Relaxed structures: Fm-3m Cu(111) on C2/c Ta2O5(110)

13 cells of Cu(111) on 2 of Ta2O5(110), with [2-31] along [1-10]; the film is strained by +2.5% and −0.3% in the plane and −0.6% along its normal. The learned potential PET-MAD placed the film on the substrate, for up to three pairs of terminations. DFT then relaxed up to 6 Å on each side of the interface, with the rest of the substrate held and the rest of the film rigid, and the same atoms of each slab alone.

The interface (Cu78O80Ta32), relaxed in r2SCAN+rVV10:
190
Lattice="-1.585 6.6548 0 -11.0218 0 0 0 0 43.2" pbc="T T F"
O -9.957 6.513 6.929
O -4.446 6.513 6.929
O -8.931 3.45 7.062
O -3.42 3.45 7.062
Ta -8.878 1.623 7.576
Ta -3.367 1.623 7.576
O -11.392 3.926 7.983
O -5.881 3.926 7.983
O -10.588 1.407 8.082
O -5.077 1.407 8.082
Ta -9.732 5.003 8.172
Ta -4.222 5.003 8.172
O -7.684 1.763 8.939
O -2.173 1.763 8.939
O -8.17 5.627 9.019
O -2.66 5.627 9.019
Ta -11.549 2.69 9.405
Ta -6.038 2.69 9.405
O -10.886 5.959 9.495
O -5.375 5.959 9.495
O -9.727 3.523 9.831
O -4.217 3.523 9.831
Ta -12.444 6.007 10.54
Ta -6.933 6.007 10.54
O -11.137 1.186 10.643
O -5.626 1.186 10.643
O -7.01 3.858 10.565
O -1.5 3.858 10.565
O -8.46 1.565 11.563
O -2.949 1.565 11.563
Ta -8.825 3.437 11.609
Ta -3.314 3.437 11.609
O -8.717 5.546 11.661
O -3.206 5.546 11.661
O -11.486 5.787 12.341
O -5.976 5.787 12.341
O -10.363 3.413 12.601
O -4.852 3.413 12.601
Ta -8.113 0.199 12.827
Ta -2.603 0.199 12.827
O -7.607 3.611 13.11
O -2.096 3.611 13.11
O -6.585 0.906 13.579
O -1.074 0.906 13.579
Ta -11.589 4.319 13.863
Ta -6.078 4.319 13.863
O -9.34 1.105 14.088
O -3.829 1.105 14.088
O -9.801 5.385 14.348
O -4.29 5.385 14.348
O -7.046 5.638 14.996
O -1.535 5.638 14.996
Ta -10.869 1.094 15.121
Ta -5.358 1.094 15.121
O -11.229 2.971 15.17
O -5.718 2.971 15.17
O -8.474 3.305 16.026
O -2.963 3.305 16.026
Ta -8.834 5.182 16.076
Ta -3.323 5.182 16.076
O -7.146 0.638 16.2
O -1.635 0.638 16.2
O -9.902 0.891 16.848
O -4.391 0.891 16.848
O -10.363 5.171 17.108
O -4.852 5.171 17.108
Ta -8.113 1.957 17.334
Ta -2.603 1.957 17.334
O -7.607 5.37 17.617
O -2.096 5.37 17.617
O -6.585 2.665 18.086
O -1.074 2.665 18.086
Ta -11.589 6.077 18.37
Ta -6.078 6.077 18.37
O -9.34 2.863 18.595
O -3.829 2.863 18.595
O -8.216 0.489 18.855
O -2.705 0.489 18.855
O -10.982 0.737 19.512
O -5.471 0.736 19.514
Ta -10.878 2.863 19.604
Ta -5.364 2.861 19.607
O -11.242 4.733 19.671
O -5.731 4.73 19.669
Ta -7.223 0.231 20.604
Ta -1.71 0.231 20.602
O -8.523 5.05 20.595
O -3.012 5.05 20.603
O -7.163 2.425 20.665
O -1.645 2.435 20.68
O -9.972 2.72 21.363
O -4.458 2.727 21.371
O -8.806 0.255 21.614
O -3.297 0.261 21.598
Ta -8.135 3.566 21.864
Ta -2.61 3.58 21.886
O -6.04 0.57 22.13
O -0.527 0.557 22.132
O -6.582 4.412 22.576
O -1.093 4.474 22.617
Ta -9.944 1.177 22.891
Ta -4.426 1.183 22.882
O -8.304 2.268 23.238
O -2.782 2.26 23.238
O -3.719 4.738 23.233
O -9.208 4.762 23.214
Ta -10.819 4.516 23.957
Ta -5.341 4.488 23.953
O -10.778 2.576 24.112
O -5.235 2.536 24.203
O -5.786 6.457 24.206
O -11.303 6.505 24.286
Cu -6.361 1.795 26.123
Cu -4.276 0.172 26.192
Cu -8.631 0.709 26.177
Cu -1.983 1.259 26.241
Cu -10.729 2.326 26.151
Cu -4.064 2.816 26.181
Cu -8.415 3.333 26.224
Cu -1.525 6.342 26.16
Cu -1.769 3.842 26.276
Cu -3.811 5.319 26.302
Cu -8.216 5.828 26.251
Cu -6.15 4.335 26.44
Cu -10.478 4.813 26.483
Cu -5.758 0.438 28.196
Cu -10.132 0.946 28.187
Cu -3.476 1.448 28.206
Cu -7.814 1.953 28.18
Cu -1.159 2.474 28.247
Cu -2.978 6.58 28.236
Cu -5.53 2.944 28.302
Cu -9.884 3.433 28.325
Cu -3.255 3.975 28.278
Cu -7.639 4.53 28.32
Cu -11.999 5.058 28.325
Cu -5.293 5.578 28.328
Cu -9.655 6.101 28.319
Cu -2.872 0.137 30.295
Cu -7.231 0.647 30.289
Cu -0.58 1.141 30.283
Cu -4.935 1.636 30.3
Cu -9.29 2.135 30.298
Cu -2.644 2.664 30.285
Cu -7.019 3.175 30.288
Cu -11.383 3.693 30.303
Cu -4.723 4.206 30.306
Cu -9.093 4.724 30.315
Cu -2.441 5.238 30.302
Cu -6.788 5.758 30.302
Cu -11.144 6.274 30.3
Cu -4.35 0.318 32.334
Cu -8.711 0.83 32.334
Cu -2.05 1.342 32.334
Cu -6.411 1.853 32.334
Cu -10.772 2.365 32.334
Cu -4.111 2.877 32.334
Cu -8.473 3.389 32.334
Cu -1.812 3.901 32.334
Cu -6.173 4.413 32.334
Cu -10.534 4.925 32.334
Cu -3.873 5.437 32.334
Cu -8.234 5.949 32.334
Cu -1.574 6.461 32.334
Cu -1.448 0.002 34.352
Cu -5.809 0.514 34.352
Cu -10.17 1.026 34.352
Cu -3.51 1.538 34.352
Cu -7.871 2.05 34.352
Cu -1.21 2.562 34.352
Cu -5.571 3.074 34.352
Cu -9.932 3.586 34.352
Cu -3.271 4.098 34.352
Cu -7.633 4.609 34.352
Cu -11.993 5.121 34.352
Cu -5.333 5.633 34.352
Cu -9.694 6.145 34.352
Cu -2.911 0.192 36.36
Cu -7.272 0.704 36.36
Cu -0.611 1.216 36.36
Cu -4.972 1.728 36.36
Cu -9.333 2.239 36.36
Cu -2.673 2.751 36.36
Cu -7.034 3.263 36.36
Cu -11.395 3.775 36.36
Cu -4.734 4.287 36.36
Cu -9.095 4.799 36.36
Cu -2.434 5.311 36.36
Cu -6.795 5.823 36.36
Cu -11.156 6.335 36.36

The strained slab of Fm-3m Cu(111) alone (Cu78), relaxed in r2SCAN+rVV10:
78
Lattice="-1.585 6.6548 0 -11.0218 0 0 0 0 24" pbc="T T F"
Cu -4.329 0.263 6.967
Cu -8.691 0.775 6.965
Cu -2.031 1.288 6.965
Cu -6.391 1.8 6.964
Cu -10.753 2.312 6.965
Cu -4.092 2.824 6.966
Cu -8.454 3.336 6.966
Cu -1.794 3.849 6.966
Cu -6.153 4.36 6.964
Cu -10.515 4.87 6.963
Cu -3.854 5.383 6.966
Cu -8.215 5.897 6.966
Cu -1.555 6.407 6.965
Cu -5.795 0.463 8.976
Cu -10.156 0.975 8.976
Cu -3.495 1.486 8.977
Cu -7.857 2 8.976
Cu -1.197 2.513 8.975
Cu -5.559 3.023 8.977
Cu -9.919 3.534 8.977
Cu -3.26 4.046 8.977
Cu -7.621 4.561 8.975
Cu -11.982 5.071 8.976
Cu -5.32 5.581 8.978
Cu -9.682 6.093 8.977
Cu -3.02 6.606 8.976
Cu -2.903 0.151 10.994
Cu -7.264 0.663 10.993
Cu -0.603 1.175 10.993
Cu -4.964 1.686 10.994
Cu -9.325 2.197 10.994
Cu -2.664 2.71 10.994
Cu -7.027 3.223 10.993
Cu -11.387 3.734 10.994
Cu -4.728 4.245 10.995
Cu -9.089 4.758 10.994
Cu -2.429 5.27 10.994
Cu -6.789 5.782 10.994
Cu -11.15 6.293 10.994
Cu -4.371 0.349 13.011
Cu -8.732 0.861 13.011
Cu -2.071 1.373 13.011
Cu -6.432 1.884 13.011
Cu -10.793 2.396 13.011
Cu -4.133 2.908 13.011
Cu -8.494 3.42 13.011
Cu -1.833 3.932 13.011
Cu -6.194 4.444 13.011
Cu -10.555 4.956 13.011
Cu -3.894 5.468 13.011
Cu -8.255 5.98 13.011
Cu -1.595 6.492 13.011
Cu -1.469 0.033 15.028
Cu -5.83 0.545 15.028
Cu -10.191 1.057 15.028
Cu -3.531 1.569 15.028
Cu -7.892 2.081 15.028
Cu -1.231 2.593 15.028
Cu -5.592 3.105 15.028
Cu -9.953 3.617 15.028
Cu -3.293 4.128 15.028
Cu -7.654 4.64 15.028
Cu -12.015 5.152 15.028
Cu -5.354 5.664 15.028
Cu -9.715 6.176 15.028
Cu -2.932 0.223 17.037
Cu -7.293 0.735 17.037
Cu -0.632 1.246 17.037
Cu -4.993 1.758 17.037
Cu -9.354 2.27 17.037
Cu -2.694 2.782 17.037
Cu -7.055 3.294 17.037
Cu -11.416 3.806 17.037
Cu -4.755 4.318 17.037
Cu -9.116 4.83 17.037
Cu -2.456 5.342 17.037
Cu -6.817 5.854 17.037
Cu -11.178 6.366 17.037
